Relaxed structures: Pm-3m Ni3Ge(110) on Fm-3m K2SnCl6(110)

4 cells of Ni3Ge(110) on 1 of K2SnCl6(110), with [001] along [1-10]; the film is strained by −0.8% and −0.8% in the plane and +0.9% along its normal. The learned potential PET-MAD placed the film on the substrate, for up to three pairs of terminations. DFT then relaxed up to 6 Å on each side of the interface, with the rest of the substrate held and the rest of the film rigid, and the same atoms of each slab alone.

The interface (36 Cl, 20 Ge, 12 K, 60 Ni and 6 Sn atoms), relaxed in r2SCAN+rVV10:
134
Lattice="6.9867 0 0 0 9.8807 0 0 0 48" pbc="T T F"
Cl 1.7 4.948 7.205
Cl 5.284 4.937 7.208
Sn 3.49 4.939 8.813
Cl 3.482 2.498 8.906
Cl 3.497 7.381 8.908
K 6.981 2.726 9.122
K 6.982 7.162 9.131
Cl 5.283 0.008 10.632
Cl 1.807 4.944 10.638
Cl 5.17 4.937 10.64
Cl 1.699 9.877 10.63
Sn 0 0.001 12.386
Cl 0.005 2.441 12.407
K 3.491 2.496 12.372
K 3.49 7.383 12.372
Cl 6.979 7.443 12.406
Cl 1.723 0 14.103
Cl 5.264 0 14.103
Cl 1.77 4.94 14.151
Cl 5.216 4.94 14.151
K 0 2.47 15.873
Cl 3.493 2.504 15.873
Sn 3.493 4.94 15.873
K 0 7.41 15.873
Cl 3.493 7.377 15.873
Cl 1.723 0 17.644
Cl 5.264 0 17.644
Cl 1.77 4.94 17.596
Cl 5.216 4.94 17.596
Sn 0 0 19.367
Cl 0 2.437 19.367
K 3.493 2.47 19.367
Cl 0 7.444 19.367
K 3.493 7.41 19.367
Cl 1.723 0 21.09
Cl 5.264 0 21.09
Cl 1.77 4.94 21.137
Cl 5.216 4.94 21.137
K 0.011 7.338 22.722
K 6.94 2.484 22.756
Cl 3.511 7.426 22.803
Sn 3.486 4.966 22.873
Cl 3.489 2.51 22.956
Cl 1.715 5 24.562
Cl 5.253 5.04 24.58
Cl 1.073 9.008 25.203
Cl 5.081 0.375 25.504
K 3.579 7.598 25.989
K 3.635 3.005 26.345
Sn 6.717 9.49 27.329
Cl 6.226 6.839 27.425
Cl 2.543 0.619 27.818
Cl 6.392 3.144 27.781
Cl 2.608 5.484 27.821
Ni 6.228 1.895 29.642
Ni 6.208 6.849 29.643
Ni 2.706 1.841 29.693
Ni 2.713 4.324 29.709
Ni 6.223 4.302 29.688
Ni 2.713 6.776 29.669
Ni 2.711 9.26 29.681
Ni 6.239 9.289 29.761
Ge 4.472 0.633 30.802
Ge 0.948 5.569 30.824
Ge 4.486 5.566 30.799
Ge 0.971 0.631 30.86
Ni 0.984 3.091 30.92
Ni 4.452 3.088 30.889
Ni 0.993 8.024 30.893
Ni 4.448 8.04 30.873
Ni 6.204 1.835 32.104
Ni 2.727 1.855 32.123
Ni 2.724 4.331 32.123
Ni 6.205 4.331 32.121
Ni 2.728 6.788 32.117
Ni 6.205 6.788 32.09
Ni 2.725 9.272 32.122
Ni 6.21 9.25 32.156
Ni 0.973 0.623 33.366
Ni 4.466 0.62 33.361
Ge 0.969 3.093 33.372
Ge 4.469 3.092 33.367
Ni 0.971 5.565 33.355
Ni 4.467 5.563 33.359
Ge 0.979 8.029 33.368
Ge 4.461 8.028 33.367
Ni 2.72 1.86 34.623
Ni 6.212 1.863 34.615
Ni 2.719 4.325 34.622
Ni 6.213 4.328 34.622
Ni 2.719 6.798 34.622
Ni 6.213 6.805 34.608
Ni 2.72 9.264 34.623
Ni 6.212 9.271 34.631
Ge 0.973 0.621 35.874
Ge 4.466 0.621 35.874
Ni 0.973 3.091 35.874
Ni 4.466 3.091 35.874
Ge 0.973 5.561 35.874
Ge 4.466 5.561 35.874
Ni 0.973 8.031 35.874
Ni 4.466 8.031 35.874
Ni 2.719 1.857 37.125
Ni 6.212 1.857 37.125
Ni 2.719 4.326 37.125
Ni 6.212 4.326 37.125
Ni 2.719 6.798 37.125
Ni 6.212 6.798 37.125
Ni 2.719 9.267 37.125
Ni 6.212 9.267 37.125
Ni 0.973 0.623 38.356
Ni 4.466 0.623 38.356
Ge 0.973 3.092 38.365
Ge 4.467 3.092 38.365
Ni 0.973 5.563 38.356
Ni 4.466 5.563 38.356
Ge 0.973 8.033 38.365
Ge 4.467 8.033 38.365
Ni 2.719 1.852 39.657
Ni 6.213 1.852 39.657
Ni 2.719 4.338 39.658
Ni 6.213 4.338 39.658
Ni 2.719 6.793 39.657
Ni 6.213 6.793 39.657
Ni 2.719 9.278 39.658
Ni 6.213 9.278 39.658
Ge 0.973 0.625 40.805
Ge 4.466 0.625 40.805
Ni 0.973 3.094 40.796
Ni 4.466 3.094 40.796
Ge 0.973 5.565 40.805
Ge 4.466 5.565 40.805
Ni 0.973 8.035 40.796
Ni 4.466 8.035 40.796

The strained slab of Pm-3m Ni3Ge(110) alone (20 Ge and 60 Ni atoms), relaxed in r2SCAN+rVV10:
80
Lattice="6.9867 0 0 0 9.8807 0 0 0 25.6" pbc="T T F"
Ni 2.718 1.869 7.249
Ni 6.212 1.869 7.249
Ni 2.718 4.308 7.249
Ni 6.212 4.308 7.249
Ni 2.718 6.81 7.249
Ni 6.212 6.81 7.249
Ni 2.718 9.248 7.249
Ni 6.212 9.248 7.249
Ge 0.972 0.618 8.285
Ge 4.465 0.618 8.285
Ge 0.972 5.558 8.285
Ge 4.465 5.558 8.285
Ni 0.972 3.088 8.393
Ni 4.465 3.088 8.393
Ni 0.972 8.029 8.393
Ni 4.465 8.029 8.393
Ni 2.718 1.851 9.655
Ni 6.212 1.851 9.655
Ni 2.718 4.325 9.655
Ni 6.211 4.325 9.655
Ni 2.718 6.791 9.655
Ni 6.212 6.791 9.655
Ni 2.718 9.265 9.655
Ni 6.211 9.265 9.655
Ni 0.971 0.617 10.867
Ni 4.465 0.617 10.867
Ge 0.972 3.087 10.889
Ge 4.465 3.087 10.889
Ni 0.971 5.558 10.867
Ni 4.465 5.558 10.867
Ge 0.972 8.028 10.889
Ge 4.465 8.028 10.889
Ni 2.718 1.852 12.142
Ni 6.212 1.852 12.142
Ni 2.718 4.321 12.142
Ni 6.212 4.321 12.142
Ni 2.718 6.792 12.142
Ni 6.212 6.792 12.142
Ni 2.718 9.262 12.142
Ni 6.212 9.262 12.142
Ge 0.971 0.616 13.39
Ge 4.465 0.616 13.39
Ni 0.971 3.086 13.39
Ni 4.465 3.086 13.39
Ge 0.971 5.556 13.39
Ge 4.465 5.556 13.39
Ni 0.971 8.027 13.39
Ni 4.465 8.027 13.39
Ni 2.718 1.852 14.641
Ni 6.211 1.852 14.641
Ni 2.718 4.321 14.641
Ni 6.211 4.321 14.641
Ni 2.718 6.793 14.641
Ni 6.211 6.793 14.641
Ni 2.718 9.262 14.641
Ni 6.211 9.262 14.641
Ni 0.971 0.618 15.873
Ni 4.465 0.618 15.873
Ge 0.972 3.088 15.881
Ge 4.466 3.088 15.881
Ni 0.971 5.558 15.873
Ni 4.465 5.558 15.873
Ge 0.972 8.028 15.881
Ge 4.466 8.028 15.881
Ni 2.718 1.847 17.173
Ni 6.212 1.847 17.173
Ni 2.718 4.333 17.174
Ni 6.211 4.333 17.174
Ni 2.718 6.788 17.173
Ni 6.212 6.788 17.173
Ni 2.718 9.273 17.174
Ni 6.211 9.273 17.174
Ge 0.972 0.62 18.321
Ge 4.465 0.62 18.321
Ni 0.972 3.09 18.312
Ni 4.465 3.09 18.312
Ge 0.972 5.56 18.321
Ge 4.465 5.56 18.321
Ni 0.972 8.03 18.312
Ni 4.465 8.03 18.312

The interface (36 Cl, 20 Ge, 12 K, 60 Ni and 6 Sn atoms), relaxed in r2SCAN+rVV10:
134
Lattice="6.9867 0 0 0 9.8807 0 0 0 48" pbc="T T F"
Cl 1.7 4.948 7.034
Cl 5.284 4.937 7.036
Sn 3.49 4.939 8.641
Cl 3.482 2.498 8.734
Cl 3.497 7.381 8.736
K 6.981 2.726 8.95
K 6.982 7.162 8.959
Cl 5.283 0.008 10.46
Cl 1.807 4.944 10.466
Cl 5.17 4.937 10.468
Cl 1.699 9.877 10.457
Sn 0 0.001 12.214
Cl 0.005 2.441 12.235
K 3.491 2.496 12.2
K 3.49 7.383 12.2
Cl 6.979 7.443 12.234
Cl 1.723 0 13.931
Cl 5.264 0 13.931
Cl 1.77 4.94 13.979
Cl 5.216 4.94 13.979
K 0 2.47 15.701
Cl 3.493 2.504 15.701
Sn 3.493 4.94 15.701
K 0 7.41 15.701
Cl 3.493 7.377 15.701
Cl 1.77 4.94 17.424
Cl 5.216 4.94 17.424
Cl 1.723 0 17.472
Cl 5.264 0 17.472
Sn 0 0 19.195
Cl 0 2.437 19.195
K 3.493 2.47 19.195
Cl 0 7.444 19.195
K 3.493 7.41 19.195
Cl 1.723 0 20.918
Cl 5.264 0 20.918
Cl 1.77 4.94 20.965
Cl 5.216 4.94 20.965
Cl 3.455 2.496 22.637
K 6.948 2.458 22.713
Sn 3.479 4.933 22.67
Cl 3.468 7.372 22.656
K 6.951 7.417 22.715
Cl 1.653 0.005 24.444
Cl 5.068 0.018 24.362
Cl 1.757 4.933 24.421
Cl 5.157 4.917 24.427
K 3.385 2.399 25.864
K 3.392 7.484 25.863
Sn 6.802 9.878 26.124
Cl 6.863 2.577 26.222
Cl 6.846 7.296 26.165
Cl 4.895 9.847 28.125
Cl 1.51 9.841 28.21
Ni 6.672 9.842 29.683
Ni 3.201 9.841 29.762
Ge 3.185 2.48 30.009
Ge 6.673 2.485 29.997
Ni 3.18 4.901 29.955
Ni 6.674 4.902 29.957
Ge 3.185 7.323 30.008
Ge 6.673 7.317 29.996
Ni 1.416 1.188 31.123
Ni 4.951 1.188 31.126
Ni 1.434 3.665 31.106
Ni 4.928 3.666 31.108
Ni 1.434 6.138 31.105
Ni 4.927 6.136 31.108
Ni 1.415 8.615 31.122
Ni 4.951 8.614 31.125
Ni 3.179 2.416 32.412
Ni 6.674 2.432 32.427
Ge 3.178 4.901 32.421
Ge 6.674 4.901 32.416
Ni 3.179 7.387 32.412
Ni 6.674 7.371 32.426
Ge 3.181 9.842 32.372
Ge 6.674 9.841 32.385
Ni 1.439 3.662 33.639
Ni 4.919 3.662 33.638
Ni 1.439 6.14 33.638
Ni 4.919 6.141 33.638
Ni 1.433 1.191 33.654
Ni 4.926 1.192 33.655
Ni 1.433 8.611 33.654
Ni 4.926 8.611 33.655
Ge 3.178 2.428 34.93
Ge 6.672 2.429 34.93
Ni 3.179 4.901 34.901
Ni 6.671 4.901 34.891
Ge 3.178 7.374 34.93
Ge 6.672 7.373 34.93
Ni 3.179 9.841 34.894
Ni 6.672 9.841 34.895
Ni 1.432 1.196 36.16
Ni 4.925 1.196 36.16
Ni 1.432 3.666 36.16
Ni 4.925 3.666 36.16
Ni 1.432 6.136 36.16
Ni 4.925 6.136 36.16
Ni 1.432 8.606 36.16
Ni 4.925 8.606 36.16
Ni 3.179 2.432 37.424
Ni 6.672 2.432 37.424
Ge 3.179 4.902 37.403
Ge 6.673 4.902 37.403
Ni 3.179 7.372 37.424
Ni 6.672 7.372 37.424
Ge 3.179 9.842 37.403
Ge 6.673 9.842 37.403
Ni 1.432 1.203 38.628
Ni 4.926 1.203 38.628
Ni 1.432 3.664 38.628
Ni 4.926 3.664 38.628
Ni 1.432 6.143 38.628
Ni 4.926 6.143 38.628
Ni 1.432 8.604 38.628
Ni 4.926 8.604 38.628
Ni 3.179 4.904 39.882
Ni 6.673 4.904 39.882
Ni 3.179 9.845 39.882
Ni 6.673 9.845 39.882
Ge 3.179 2.433 39.993
Ge 6.673 2.433 39.993
Ge 3.179 7.373 39.993
Ge 6.673 7.373 39.993
Ni 1.433 1.185 41.024
Ni 4.927 1.185 41.024
Ni 1.432 3.683 41.023
Ni 4.925 3.683 41.023
Ni 1.433 6.126 41.024
Ni 4.927 6.126 41.024
Ni 1.432 8.624 41.023
Ni 4.925 8.624 41.023

The strained slab of Pm-3m Ni3Ge(110) alone (20 Ge and 60 Ni atoms), relaxed in r2SCAN+rVV10:
80
Lattice="6.9867 0 0 0 9.8807 0 0 0 25.6" pbc="T T F"
Ge 3.11 2.433 7.28
Ge 6.603 2.433 7.28
Ni 3.11 4.902 7.287
Ni 6.603 4.902 7.287
Ge 3.11 7.373 7.28
Ge 6.603 7.373 7.28
Ni 3.11 9.843 7.287
Ni 6.603 9.843 7.287
Ni 1.362 1.205 8.425
Ni 4.856 1.205 8.425
Ni 1.362 3.66 8.425
Ni 4.856 3.66 8.425
Ni 1.362 6.146 8.425
Ni 4.856 6.146 8.425
Ni 1.362 8.6 8.425
Ni 4.856 8.6 8.425
Ni 3.109 2.431 9.729
Ni 6.602 2.431 9.729
Ge 3.11 4.901 9.717
Ge 6.603 4.901 9.717
Ni 3.109 7.372 9.729
Ni 6.602 7.372 9.729
Ge 3.11 9.841 9.717
Ge 6.603 9.841 9.717
Ni 1.362 1.196 10.956
Ni 4.856 1.196 10.956
Ni 1.362 3.664 10.956
Ni 4.856 3.664 10.956
Ni 1.362 6.136 10.956
Ni 4.856 6.136 10.956
Ni 1.362 8.605 10.956
Ni 4.856 8.605 10.956
Ge 3.11 2.43 12.225
Ge 6.603 2.43 12.225
Ni 3.109 4.9 12.203
Ni 6.602 4.9 12.203
Ge 3.11 7.37 12.225
Ge 6.603 7.37 12.225
Ni 3.109 9.84 12.203
Ni 6.602 9.84 12.203
Ni 1.362 1.194 13.456
Ni 4.856 1.194 13.456
Ni 1.362 3.664 13.456
Ni 4.856 3.664 13.456
Ni 1.362 6.134 13.456
Ni 4.856 6.134 13.456
Ni 1.362 8.604 13.456
Ni 4.856 8.604 13.456
Ni 3.109 2.43 14.719
Ni 6.603 2.43 14.719
Ge 3.11 4.901 14.699
Ge 6.603 4.901 14.699
Ni 3.109 7.371 14.719
Ni 6.603 7.371 14.719
Ge 3.11 9.841 14.699
Ge 6.603 9.841 14.699
Ni 1.363 1.201 15.923
Ni 4.856 1.201 15.923
Ni 1.363 3.662 15.923
Ni 4.856 3.662 15.923
Ni 1.363 6.141 15.923
Ni 4.856 6.141 15.923
Ni 1.363 8.603 15.923
Ni 4.856 8.603 15.923
Ni 3.11 4.903 17.178
Ni 6.603 4.903 17.178
Ni 3.11 9.843 17.178
Ni 6.603 9.843 17.178
Ge 3.11 2.431 17.289
Ge 6.603 2.431 17.289
Ge 3.11 7.371 17.289
Ge 6.603 7.371 17.289
Ni 1.364 1.184 18.32
Ni 4.857 1.184 18.32
Ni 1.363 3.682 18.318
Ni 4.856 3.682 18.318
Ni 1.364 6.124 18.32
Ni 4.857 6.124 18.32
Ni 1.363 8.622 18.318
Ni 4.856 8.622 18.318
